Relaxed structures from a DFT study of Ni on Hf's site in free-standing monolayer 1T-HfS2

They can include metastable forms and reference structures, such as a clean host or a free molecule. Learned potentials proposed many of the starting structures, and made any amorphous part.

A slab (Hf35NiS72, charge +1, net moment 1 μB), relaxed in r2SCAN+rVV10:
108
Lattice="21.7999 0 0 -10.8999 18.8793 0 0 0 19" pbc="T T F"
S 5.416 1.04 8.045
S 7.261 4.194 8.042
S 10.904 4.193 8.045
S 9.082 7.346 8.044
S 12.724 7.344 8.048
S 10.902 10.498 8.045
S 12.71 13.672 8.047
S 1.65 0.956 8.147
S 9.077 1.04 8.054
S 12.731 1.04 8.062
S 16.386 1.04 8.061
S -0.002 4.195 8.071
S 3.604 4.174 8.05
S 14.544 4.193 8.055
S 18.196 4.173 8.064
S -1.81 7.337 8.085
S 1.808 7.338 8.081
S 5.435 7.341 8.059
S 16.368 7.339 8.068
S -3.626 10.491 8.08
S 0.001 10.488 8.087
S 3.628 10.494 8.08
S 7.262 10.505 8.059
S 14.541 10.502 8.06
S -5.449 13.644 8.072
S -1.815 13.635 8.082
S 1.819 13.637 8.086
S 5.451 13.648 8.081
S 9.09 13.674 8.051
S -7.269 16.785 8.057
S -3.639 16.779 8.069
S 0.004 16.777 8.076
S 3.644 16.781 8.083
S 7.267 16.786 8.07
S 10.898 16.976 8.149
S 20.148 0.956 8.156
Ni 0.001 0.002 9.499
Hf 3.589 0.002 9.49
Hf 7.25 0.002 9.49
Hf 10.901 0.002 9.497
Hf 14.551 0.002 9.506
Hf 18.211 0.002 9.506
Hf -1.793 3.109 9.508
Hf 1.795 3.109 9.498
Hf 5.435 3.139 9.474
Hf 9.079 3.147 9.477
Hf 12.723 3.146 9.485
Hf 16.367 3.14 9.492
Hf -3.623 6.28 9.511
Hf 0.001 6.276 9.524
Hf 3.626 6.279 9.499
Hf 7.263 6.292 9.478
Hf 10.901 6.295 9.479
Hf 14.539 6.292 9.489
Hf -5.449 9.441 9.505
Hf -1.815 9.436 9.525
Hf 1.817 9.436 9.522
Hf 5.45 9.441 9.5
Hf 9.085 9.446 9.479
Hf 12.717 9.447 9.481
Hf -7.274 12.602 9.495
Hf -3.637 12.592 9.517
Hf 0.001 12.588 9.524
Hf 3.638 12.591 9.522
Hf 7.275 12.601 9.5
Hf 10.901 12.606 9.477
Hf -5.465 15.744 9.509
Hf -1.821 15.737 9.513
Hf 1.822 15.736 9.521
Hf 5.466 15.744 9.523
Hf -9.105 15.772 9.492
Hf 9.105 15.77 9.499
S -9.245 17.926 10.842
S 9.252 17.926 10.848
S 0.004 1.906 10.85
S 3.634 2.096 10.927
S 7.258 2.101 10.915
S 10.898 2.105 10.922
S 14.541 2.102 10.929
S 18.171 2.097 10.942
S 1.813 5.207 10.947
S 5.45 5.235 10.918
S 9.082 5.245 10.914
S 12.716 5.246 10.92
S 16.352 5.237 10.932
S -3.638 8.38 10.947
S 3.64 8.377 10.941
S 7.274 8.388 10.921
S 10.9 8.394 10.916
S 14.527 8.391 10.927
S -5.465 11.545 10.939
S 5.467 11.542 10.941
S 9.093 11.545 10.92
S 12.71 11.547 10.919
S -7.293 14.711 10.938
S -3.642 14.692 10.947
S 7.298 14.709 10.948
S 10.903 14.688 10.929
S -5.484 17.845 10.936
S -1.829 17.844 10.934
S 1.825 17.844 10.942
S -1.807 5.209 10.954
S 0.002 8.384 10.958
S -1.821 11.539 10.957
S 1.821 11.537 10.958
S -0.001 14.691 10.954
S 3.641 14.69 10.957
S 5.486 17.844 10.953

A slab (Hf35NiS72, charge +1, net moment 1 μB), relaxed in r2SCAN+rVV10:
108
Lattice="21.7999 0 0 -10.8999 18.8793 0 0 0 19" pbc="T T F"
S 10.633 15.936 7.89
S 5.388 1.033 8.042
S 9.589 14.107 7.965
S 9.068 1.039 8.081
S 12.735 1.037 8.136
S -0.034 4.191 8.137
S 3.568 4.173 8.079
S 7.247 4.197 8.062
S 10.899 4.201 8.094
S 14.541 4.188 8.129
S -1.829 7.34 8.12
S 1.785 7.34 8.085
S 5.437 7.341 8.053
S 12.719 7.348 8.11
S 16.351 7.338 8.134
S 9.078 7.376 8.091
S -3.64 10.486 8.135
S -0.022 10.501 8.105
S 3.617 10.516 8.098
S 10.903 10.546 8.145
S -5.448 13.606 8.137
S -1.825 13.64 8.118
S 1.806 13.669 8.12
S -7.337 16.726 8.078
S -3.649 16.772 8.08
S 0.003 16.781 8.128
S 1.576 0.994 8.188
S 16.379 1.034 8.159
S 18.183 4.172 8.157
S 14.552 10.486 8.154
S 7.25 10.607 8.171
S 5.51 13.634 8.233
S 12.817 13.553 8.174
S 3.657 16.78 8.186
S 20.125 1 8.253
S 7.295 16.749 8.282
Hf 7.216 0.009 9.504
Hf 10.876 0.015 9.546
Hf 5.404 3.133 9.48
Hf 9.058 3.142 9.499
Hf 12.707 3.148 9.547
Hf 3.592 6.251 9.497
Hf 7.257 6.277 9.509
Hf 10.888 6.29 9.531
Hf 1.792 9.429 9.514
Hf 5.402 9.363 9.482
Hf 9.08 9.446 9.539
Hf 12.739 9.406 9.548
Hf 3.537 12.607 9.537
Hf -5.442 15.744 9.508
Hf -7.366 18.873 9.461
Hf 14.537 0.02 9.613
Hf 18.205 0.034 9.592
Hf -1.785 3.129 9.637
Hf 1.749 3.114 9.586
Hf 16.364 3.15 9.582
Hf -0.016 6.287 9.556
Hf 14.538 6.277 9.56
Hf 18.173 6.273 9.562
Hf -5.43 9.414 9.581
Hf -1.822 9.428 9.558
Hf -7.207 12.549 9.629
Hf -3.629 12.583 9.571
Hf -0.038 12.586 9.554
Hf 11.021 12.567 9.649
Hf -1.827 15.747 9.554
Hf 12.75 15.663 9.585
Hf 1.797 15.762 9.606
Ni -0.02 0.265 9.671
Hf 5.427 15.771 9.657
Hf 7.04 12.479 9.811
Hf 9.06 15.805 9.873
S -9.327 17.898 10.744
S 3.62 2.059 10.936
S 7.227 2.099 10.925
S 5.429 5.232 10.922
S 9.057 5.244 10.947
S 3.626 8.381 10.942
S 7.242 8.391 10.94
S -5.524 17.842 10.919
S 9.317 18.012 10.921
S 10.864 2.113 10.966
S 14.518 2.117 11.013
S 18.157 2.104 11.047
S 16.343 5.249 11.009
S -1.815 5.271 11.024
S 1.821 5.262 10.983
S 12.692 5.251 10.979
S -3.621 8.38 11.009
S 0.008 8.4 10.983
S 10.879 8.4 10.974
S 14.523 8.381 11.005
S -5.399 11.513 11.044
S -1.806 11.536 11.003
S 1.803 11.528 10.981
S 9.093 11.604 10.955
S -7.27 14.707 11.01
S -3.661 14.706 10.98
S -0.03 14.687 10.999
S 3.596 14.667 11.035
S -1.864 17.852 10.96
S 1.79 17.853 11.017
S 0.008 2.166 11.096
S 5.332 11.462 11.089
S 12.761 11.504 11.054
S 7.267 14.644 11.11
S 10.956 14.657 11.105
S 5.466 17.859 11.067

A slab (Hf35NiS72, charge +1, net moment 1 μB), relaxed in r2SCAN+rVV10:
108
Lattice="21.7999 0 0 -10.8999 18.8793 0 0 0 19" pbc="T T F"
S 3.638 4.157 7.918
S -0.101 4.241 7.971
S 18.08 4.22 8.049
S 5.44 7.319 8.022
S -1.864 7.368 8.03
S 1.824 7.358 7.989
S 0.005 10.51 8.029
S 3.648 10.505 8.033
S 7.268 10.484 8.044
S 10.899 10.464 8.048
S 9.096 13.626 8.042
S 12.733 13.615 8.05
S 10.944 16.764 8.045
S 1.705 0.795 8.092
S 5.428 0.999 8.066
S 9.095 1.029 8.085
S 12.763 1.042 8.119
S 7.25 4.161 8.052
S 10.896 4.174 8.086
S 14.53 4.181 8.121
S 9.075 7.317 8.053
S 12.705 7.323 8.076
S 16.314 7.349 8.061
S -3.645 10.502 8.052
S 14.526 10.48 8.056
S -5.442 13.632 8.07
S -1.804 13.647 8.063
S 1.842 13.658 8.065
S 5.482 13.672 8.069
S -7.246 16.743 8.072
S -3.625 16.764 8.079
S 0.026 16.786 8.09
S 3.685 16.812 8.119
S 16.482 1.03 8.215
S 7.311 16.916 8.165
S 20.375 1.079 8.592
Hf 1.834 3.131 9.209
Hf 0.017 6.34 9.39
Hf 3.629 6.29 9.44
Hf 5.439 3.094 9.468
Hf 9.071 3.13 9.508
Hf 12.695 3.149 9.546
Hf -1.971 3.411 9.498
Hf 7.248 6.27 9.477
Hf 10.876 6.289 9.511
Hf 14.498 6.302 9.538
Hf -3.702 6.411 9.5
Hf 5.461 9.44 9.467
Hf 9.077 9.427 9.481
Hf 12.703 9.436 9.501
Hf -5.478 9.486 9.498
Hf -1.808 9.474 9.46
Hf 1.824 9.46 9.452
Hf -7.272 12.594 9.499
Hf -3.624 12.596 9.498
Hf 0.014 12.605 9.487
Hf 3.653 12.588 9.491
Hf 7.299 12.591 9.499
Hf 10.911 12.572 9.476
Hf -9.077 15.721 9.504
Hf -5.444 15.715 9.525
Hf -1.804 15.732 9.518
Hf 1.845 15.736 9.523
Hf 5.5 15.715 9.532
Hf 9.161 15.742 9.473
Ni -10.726 18.576 9.502
Hf -7.316 18.816 9.531
Hf -3.655 18.853 9.501
Hf -0.007 18.869 9.532
Hf 14.537 0.001 9.56
Hf 16.299 3.154 9.609
Hf 7.27 18.857 9.791
S -0.225 1.77 10.406
S 3.492 2.127 10.837
S 1.766 5.121 10.784
S 7.218 2.088 10.93
S 5.396 5.214 10.88
S 9.05 5.233 10.934
S -1.797 5.331 10.949
S 3.615 8.347 10.88
S -3.623 8.426 10.936
S 0.012 8.386 10.877
S 7.248 8.37 10.909
S 10.883 8.385 10.935
S 14.527 8.407 10.945
S -5.44 11.538 10.941
S -1.796 11.537 10.922
S 1.835 11.529 10.912
S 5.46 11.517 10.914
S 9.092 11.52 10.921
S 12.715 11.527 10.93
S 10.921 14.644 10.931
S 0.025 14.678 10.946
S 3.67 14.68 10.948
S 7.318 14.676 10.935
S 9.357 17.8 10.909
S 10.877 2.092 10.966
S 14.514 2.099 11.01
S 18.176 2.208 11.029
S 12.694 5.25 10.969
S 16.35 5.298 10.969
S -7.257 14.656 10.952
S -3.612 14.671 10.952
S -9.088 17.781 10.961
S -5.448 17.814 10.96
S -1.814 17.826 10.955
S 1.84 17.827 10.977
S 5.479 17.806 11.082

A slab (Hf35NiS72, charge +1, net moment 3 μB), relaxed in r2SCAN+rVV10:
108
Lattice="21.7999 0 0 -10.8999 18.8793 0 0 0 19" pbc="T T F"
S 19.995 1.033 7.942
S 12.706 1.03 8.048
S 16.327 1.041 7.986
S 0.033 4.184 8.011
S 10.882 4.186 8.038
S 14.512 4.199 8.007
S 18.153 4.209 7.978
S -1.809 7.34 8.044
S 9.072 7.343 8.039
S 12.708 7.352 8.033
S 16.352 7.351 8.035
S 7.286 16.753 8.019
S 5.395 1 8.124
S 9.064 1.026 8.078
S 3.612 4.15 8.063
S 7.247 4.174 8.057
S 1.814 7.33 8.053
S 5.434 7.331 8.05
S -3.63 10.499 8.074
S 0.002 10.488 8.07
S 3.629 10.489 8.061
S 7.263 10.503 8.053
S 10.901 10.509 8.054
S 14.535 10.51 8.068
S -1.82 13.635 8.1
S 1.816 13.631 8.078
S 5.454 13.638 8.062
S -5.448 13.654 8.117
S 9.105 13.67 8.065
S 12.724 13.7 8.119
S -3.651 16.765 8.122
S -0.009 16.767 8.086
S 3.635 16.768 8.058
S 1.695 0.912 8.183
S -7.267 16.78 8.167
S 10.949 16.949 8.178
Hf 19.991 3.063 9.346
Hf 18.24 0.026 9.361
Hf 16.358 3.136 9.413
Hf 1.76 3.045 9.496
Hf 5.417 3.118 9.5
Hf 9.07 3.138 9.491
Hf 12.716 3.139 9.46
Hf -0.005 6.25 9.488
Hf 3.611 6.252 9.488
Hf 7.251 6.283 9.475
Hf 10.893 6.291 9.467
Hf 14.534 6.289 9.453
Hf 18.179 6.266 9.464
Hf -1.814 9.422 9.499
Hf 1.819 9.42 9.501
Hf 5.449 9.434 9.487
Hf 12.711 9.447 9.483
Hf 16.348 9.434 9.493
Hf 9.079 9.45 9.475
Hf -3.636 12.58 9.54
Hf 0.005 12.578 9.522
Hf 3.647 12.587 9.509
Hf 7.287 12.618 9.493
Hf 10.903 12.621 9.5
Hf 14.519 12.603 9.529
Hf -1.817 15.73 9.547
Hf 1.83 15.731 9.514
Hf 5.483 15.751 9.498
Hf 9.139 15.825 9.501
Hf -3.659 18.875 9.536
Hf 0 18.874 9.509
Hf 3.66 18.875 9.478
Ni 10.9 18.872 9.502
Hf -5.459 15.732 9.596
Hf -9.094 15.806 9.643
Hf -7.338 18.843 9.655
S -0.05 1.926 10.819
S 18.172 2.095 10.838
S 9.208 17.95 10.825
S 7.263 2.107 10.948
S 10.907 2.107 10.923
S 14.55 2.108 10.888
S -1.824 5.174 10.872
S 1.796 5.207 10.922
S 5.443 5.239 10.925
S 9.08 5.246 10.914
S 12.717 5.241 10.897
S 16.347 5.222 10.881
S -3.636 8.363 10.919
S -0.001 8.364 10.927
S 3.636 8.37 10.924
S 7.268 8.384 10.916
S 10.894 8.385 10.912
S 14.526 8.374 10.914
S 1.829 11.522 10.943
S 5.466 11.534 10.929
S 9.082 11.536 10.928
S 12.704 11.527 10.943
S 3.654 14.688 10.938
S 7.289 14.712 10.93
S 1.837 17.839 10.934
S 5.507 17.865 10.885
S 3.613 2.123 10.983
S -5.455 11.516 10.955
S -1.808 11.514 10.955
S -7.259 14.658 11.02
S -3.614 14.664 10.996
S 0.018 14.676 10.962
S 10.868 14.681 10.982
S -5.427 17.826 11.026
S -1.807 17.836 10.966
S -9.1 17.833 11.058

A slab (Hf35NiS72, charge +1, net moment 3 μB), relaxed in r2SCAN+rVV10:
108
Lattice="21.7999 0 0 -10.8999 18.8793 0 0 0 19" pbc="T T F"
S 1.825 0.906 7.894
S -0.127 4.245 7.937
S 3.672 4.199 7.868
S 5.485 1.014 7.992
S 7.273 4.177 8.023
S 5.449 7.333 8.019
S -1.87 7.37 8.023
S 1.822 7.366 7.974
S -3.651 10.5 8.046
S 0.005 10.511 8.025
S 3.65 10.511 8.041
S -7.261 16.704 8.007
S -3.611 16.762 8.044
S 9.117 1.036 8.066
S 12.774 1.044 8.126
S 10.911 4.183 8.087
S 14.539 4.182 8.135
S 18.074 4.219 8.063
S 9.084 7.329 8.061
S 12.709 7.331 8.091
S 16.31 7.355 8.068
S 7.271 10.489 8.068
S 10.895 10.476 8.076
S 14.518 10.482 8.064
S -5.447 13.622 8.051
S -1.801 13.644 8.051
S 12.715 13.601 8.064
S 1.848 13.659 8.075
S 5.482 13.681 8.106
S 9.085 13.653 8.119
S 10.899 16.679 8.065
S 0.039 16.786 8.083
S 3.699 16.804 8.144
S 7.326 16.919 8.25
S 16.498 1.012 8.268
S 20.408 1.06 8.637
Hf 1.841 3.091 9.086
Hf 5.441 3.1 9.408
Hf 0.025 6.324 9.378
Hf 3.622 6.277 9.422
Hf -7.341 18.849 9.359
Hf 9.075 3.127 9.492
Hf -1.961 3.398 9.501
Hf 7.248 6.273 9.467
Hf 10.879 6.289 9.52
Hf 14.504 6.299 9.55
Hf -3.696 6.404 9.501
Hf 5.459 9.437 9.478
Hf 9.075 9.431 9.504
Hf 12.702 9.441 9.521
Hf -5.475 9.486 9.502
Hf -1.805 9.469 9.454
Hf 1.826 9.453 9.451
Hf -7.274 12.601 9.501
Hf -3.625 12.6 9.483
Hf 0.017 12.603 9.485
Hf 3.656 12.585 9.511
Hf 7.301 12.597 9.53
Hf 10.899 12.584 9.514
Hf -9.086 15.74 9.5
Hf -5.446 15.734 9.488
Hf -1.803 15.736 9.5
Hf 1.845 15.74 9.536
Ni 11.143 18.444 9.505
Hf -3.659 18.856 9.473
Hf -0.001 18.872 9.525
Hf 14.554 0.003 9.58
Hf 12.702 3.146 9.552
Hf 16.313 3.142 9.624
Hf 5.497 15.719 9.592
Hf 9.148 15.782 9.637
Hf 7.305 18.833 9.911
S -0.218 1.737 10.359
S 3.485 2.116 10.748
S 1.777 5.098 10.732
S 7.212 2.094 10.896
S 5.399 5.199 10.857
S 9.049 5.23 10.929
S -1.788 5.337 10.939
S 3.611 8.339 10.877
S -3.622 8.433 10.936
S 0.01 8.38 10.868
S 7.245 8.36 10.92
S -5.435 11.549 10.939
S -1.802 11.54 10.913
S 1.824 11.523 10.917
S 5.447 11.503 10.937
S -7.235 14.67 10.937
S -3.619 14.683 10.927
S 0.013 14.679 10.943
S -8.993 17.782 10.934
S -5.467 17.84 10.881
S -1.817 17.829 10.936
S 10.874 2.095 10.963
S 14.512 2.106 11.028
S 12.697 5.252 10.979
S 16.355 5.305 10.98
S 10.886 8.383 10.953
S 14.534 8.413 10.958
S 9.091 11.51 10.959
S 12.728 11.53 10.952
S 7.283 14.639 11.008
S 10.965 14.642 10.993
S 3.649 14.671 10.979
S 1.828 17.828 10.984
S 18.189 2.232 11.064
S 5.432 17.801 11.132
S 9.209 17.754 11.102

A slab (Hf35NiS72, charge +2), relaxed in HSE06:
108
Lattice="21.8967 0 0 -10.9484 18.9631 0 0 0 19" pbc="T T F"
S 1.01 1.149 7.932
S 20.883 1.149 7.933
S 9.117 1.054 8.031
S 12.779 1.055 8.03
S 5.467 7.368 8.049
S 16.429 7.369 8.049
S -1.833 13.684 8.036
S 1.833 13.684 8.035
S 0 16.857 8.028
S 5.372 0.967 8.14
S 16.524 0.968 8.137
S 3.57 4.163 8.089
S 7.27 4.191 8.054
S 10.948 4.205 8.05
S 14.626 4.192 8.053
S 18.326 4.164 8.088
S 0 4.308 8.127
S -1.821 7.386 8.072
S 1.821 7.385 8.072
S 9.116 7.373 8.053
S 12.78 7.373 8.053
S -3.658 10.533 8.057
S 0 10.53 8.054
S 3.658 10.533 8.055
S 7.306 10.552 8.072
S 10.949 10.56 8.077
S 14.592 10.553 8.073
S -5.497 13.685 8.062
S 5.498 13.685 8.059
S 9.138 13.762 8.113
S 12.76 13.762 8.115
S -3.668 16.85 8.06
S 3.668 16.85 8.057
S -7.3 16.92 8.175
S 7.302 16.921 8.172
S 10.949 17.038 8.28
Hf 7.37 0.005 9.46
Hf 14.527 0.005 9.457
Hf 5.454 3.148 9.483
Hf 16.442 3.149 9.48
Hf 9.121 3.175 9.491
Hf 12.775 3.175 9.49
Hf 3.673 6.349 9.474
Hf 7.299 6.314 9.485
Hf 10.948 6.324 9.471
Hf 14.597 6.314 9.484
Hf 18.223 6.35 9.473
Hf 0 6.409 9.526
Hf -1.831 9.502 9.494
Hf 1.831 9.502 9.494
Hf 5.489 9.49 9.499
Hf 9.13 9.478 9.493
Hf 12.767 9.478 9.493
Hf 16.408 9.49 9.501
Hf -3.64 12.618 9.49
Hf 0 12.644 9.465
Hf 3.641 12.618 9.487
Hf 7.323 12.635 9.528
Hf 14.574 12.635 9.531
Hf 10.949 12.655 9.526
Hf -5.443 15.716 9.484
Hf 5.444 15.716 9.481
Hf -1.815 15.785 9.453
Hf 1.816 15.785 9.451
Hf 0 18.956 9.471
Hf -1.767 3.28 9.622
Hf 1.767 3.28 9.623
Hf -9.128 15.822 9.604
Hf 9.129 15.822 9.601
Ni 10.948 18.938 9.572
Hf -7.096 18.807 9.791
Hf 7.097 18.808 9.787
S -9.27 18.06 10.846
S 9.27 18.061 10.845
S 0 1.935 10.881
S 3.576 2.081 10.9
S 7.288 2.093 10.905
S 10.949 2.096 10.9
S 14.609 2.093 10.903
S 18.321 2.081 10.897
S 5.457 5.248 10.91
S 16.439 5.247 10.909
S 9.12 5.262 10.914
S 12.777 5.262 10.913
S -3.651 8.418 10.922
S 3.651 8.418 10.922
S 7.298 8.414 10.918
S 10.948 8.416 10.92
S 14.598 8.414 10.919
S -5.47 11.586 10.932
S -1.822 11.604 10.923
S 1.823 11.604 10.922
S 5.471 11.587 10.93
S 9.126 11.582 10.946
S 12.77 11.582 10.947
S -3.628 14.742 10.921
S 3.63 14.743 10.918
S 0.001 14.751 10.898
S -1.816 17.901 10.905
S 1.818 17.901 10.904
S -1.811 5.311 10.985
S 1.811 5.311 10.986
S 0 8.485 10.953
S 10.947 14.746 11.009
S -7.277 14.753 10.975
S 7.277 14.754 10.972
S -5.36 17.833 11.068
S 5.361 17.834 11.064

A slab (Hf35NiS72, charge +1, net moment 1 μB), relaxed in HSE06:
108
Lattice="21.8967 0 0 -10.9484 18.9631 0 0 0 19" pbc="T T F"
S 10.705 15.99 7.883
S 9.669 14.177 7.956
S 5.426 1.041 8.055
S 9.12 1.043 8.091
S 12.804 1.039 8.143
S 3.59 4.189 8.105
S 7.289 4.216 8.076
S 10.959 4.219 8.102
S 14.62 4.205 8.137
S -1.822 7.372 8.136
S 1.803 7.371 8.105
S 5.47 7.37 8.071
S 9.127 7.407 8.103
S 12.787 7.378 8.117
S 16.436 7.369 8.142
S -3.644 10.532 8.143
S -0.01 10.546 8.119
S 3.643 10.558 8.117
S -5.458 13.666 8.144
S -1.82 13.7 8.128
S 1.824 13.726 8.133
S -7.35 16.802 8.086
S -3.65 16.848 8.09
S 0.016 16.854 8.138
S 1.603 1.016 8.206
S 16.465 1.04 8.164
S -0.018 4.212 8.171
S 18.284 4.19 8.176
S 14.629 10.53 8.16
S 7.283 10.649 8.192
S 10.962 10.589 8.154
S 12.89 13.609 8.177
S 3.685 16.851 8.193
S 20.224 1.024 8.263
S 5.543 13.68 8.251
S 7.343 16.817 8.284
Hf 7.262 0.01 9.512
Hf 5.438 3.147 9.493
Hf 9.11 3.154 9.506
Hf 3.619 6.278 9.512
Hf 7.301 6.302 9.521
Hf 10.948 6.315 9.536
Hf 5.432 9.398 9.501
Hf 1.809 9.47 9.529
Hf 9.13 9.486 9.547
Hf -5.451 15.815 9.514
Hf -7.386 18.959 9.466
Hf 10.939 0.015 9.551
Hf 14.618 0.019 9.615
Hf 18.307 0.034 9.588
Hf 1.765 3.137 9.632
Hf 12.777 3.16 9.551
Hf 16.452 3.163 9.586
Hf -3.632 6.301 9.571
Hf -0.006 6.318 9.577
Hf 14.614 6.302 9.565
Hf 12.807 9.445 9.552
Hf -5.442 9.454 9.584
Hf -1.82 9.47 9.566
Hf -7.221 12.601 9.63
Hf -3.631 12.639 9.574
Hf -0.027 12.642 9.563
Hf 3.558 12.66 9.55
Hf -9.069 15.722 9.583
Hf -1.821 15.818 9.561
Hf 1.817 15.832 9.613
Ni -0.008 0.259 9.673
Hf -1.777 3.151 9.675
Hf 11.09 12.62 9.65
Hf 5.463 15.838 9.659
Hf 7.066 12.52 9.836
Hf 9.117 15.864 9.86
S -9.353 17.97 10.74
S 7.275 2.107 10.931
S 5.467 5.255 10.933
S 7.288 8.427 10.949
S -5.535 17.92 10.921
S 9.369 18.08 10.915
S 3.656 2.061 10.951
S 10.928 2.121 10.967
S 14.595 2.124 11.012
S -1.818 5.307 11.042
S 1.843 5.299 11.006
S 9.112 5.265 10.951
S 12.761 5.272 10.98
S 16.425 5.271 11.011
S -3.629 8.42 11.013
S 0.015 8.444 10.995
S 3.649 8.417 10.955
S 10.94 8.437 10.975
S 14.599 8.417 11.005
S -5.411 11.563 11.044
S -1.805 11.588 11.007
S 1.816 11.579 10.991
S 9.147 11.66 10.952
S 3.626 14.733 11.038
S -7.286 14.768 11.01
S -3.664 14.77 10.982
S -0.018 14.753 11.003
S -1.858 17.931 10.963
S 1.813 17.932 11.017
S 18.244 2.104 11.053
S 0.018 2.183 11.117
S 5.352 11.503 11.109
S 12.832 11.554 11.053
S 7.317 14.703 11.105
S 11.023 14.72 11.099
S 5.507 17.935 11.061

A slab (Hf35NiS72, charge +1, net moment 1 μB), relaxed in HSE06:
108
Lattice="21.8967 0 0 -10.9484 18.9631 0 0 0 19" pbc="T T F"
S 3.65 4.167 7.925
S -0.108 4.268 7.977
S 18.138 4.266 8.047
S 5.46 7.346 8.024
S -1.876 7.409 8.035
S 1.831 7.393 7.991
S 7.299 10.525 8.04
S 10.948 10.506 8.049
S 0.006 10.562 8.033
S 3.664 10.553 8.032
S 9.14 13.673 8.034
S 11.01 16.808 8.034
S 1.734 0.78 8.107
S 5.454 0.996 8.091
S 9.136 1.032 8.101
S 12.819 1.049 8.128
S 7.277 4.173 8.062
S 10.941 4.191 8.095
S 14.588 4.205 8.128
S 9.112 7.345 8.056
S 12.758 7.356 8.083
S 16.376 7.394 8.067
S 14.589 10.529 8.064
S -3.663 10.554 8.061
S -5.462 13.695 8.085
S -1.81 13.712 8.075
S 1.851 13.723 8.069
S 5.506 13.733 8.065
S 12.797 13.672 8.059
S -7.27 16.815 8.098
S -3.638 16.838 8.098
S 0.027 16.863 8.103
S 3.703 16.891 8.122
S 16.558 1.039 8.223
S 7.345 17.002 8.163
S 20.489 1.143 8.614
Hf 1.836 3.139 9.205
Hf 3.642 6.315 9.441
Hf 0.017 6.379 9.391
Hf 9.209 15.807 9.449
Hf 5.461 3.101 9.479
Hf 9.108 3.143 9.516
Hf -2.007 3.472 9.494
Hf 7.276 6.295 9.477
Hf 10.919 6.317 9.514
Hf 14.555 6.334 9.544
Hf -3.73 6.462 9.501
Hf -5.505 9.536 9.504
Hf -1.815 9.524 9.46
Hf 1.834 9.505 9.45
Hf 5.485 9.48 9.461
Hf 9.114 9.467 9.477
Hf 12.755 9.477 9.505
Hf -7.3 12.645 9.507
Hf 3.672 12.646 9.487
Hf 7.333 12.645 9.49
Hf 10.959 12.623 9.475
Hf -3.636 12.655 9.506
Hf 0.018 12.664 9.491
Hf -9.102 15.772 9.521
Hf -5.46 15.784 9.543
Hf -1.806 15.803 9.531
Hf 1.858 15.809 9.526
Hf 5.531 15.785 9.524
Ni -10.738 18.605 9.504
Hf -3.669 18.936 9.517
Hf -0.004 18.953 9.542
Hf 14.605 0.003 9.559
Hf 12.747 3.165 9.551
Hf 16.362 3.176 9.609
Hf -7.346 18.889 9.567
Hf 7.309 18.945 9.791
S -0.289 1.781 10.372
S 3.498 2.144 10.841
S 1.769 5.14 10.775
S 7.251 2.099 10.94
S 5.416 5.238 10.88
S 9.086 5.258 10.934
S -1.815 5.382 10.949
S 0.014 8.43 10.874
S 3.63 8.385 10.874
S 7.277 8.407 10.902
S 10.926 8.422 10.933
S 14.589 8.447 10.947
S -3.642 8.476 10.939
S -5.462 11.591 10.947
S -1.799 11.59 10.924
S 1.849 11.582 10.908
S 5.485 11.566 10.903
S 9.13 11.569 10.913
S 12.769 11.576 10.93
S 0.033 14.744 10.949
S 3.695 14.747 10.941
S 7.354 14.739 10.917
S 10.963 14.703 10.925
S 9.404 17.858 10.896
S 10.926 2.104 10.97
S 14.579 2.11 11.01
S 18.255 2.229 11.019
S 12.746 5.275 10.97
S 16.419 5.328 10.968
S -7.283 14.711 10.965
S -3.62 14.734 10.963
S -9.105 17.837 10.991
S -5.457 17.887 10.979
S -1.814 17.905 10.966
S 1.858 17.908 10.978
S 5.514 17.888 11.075
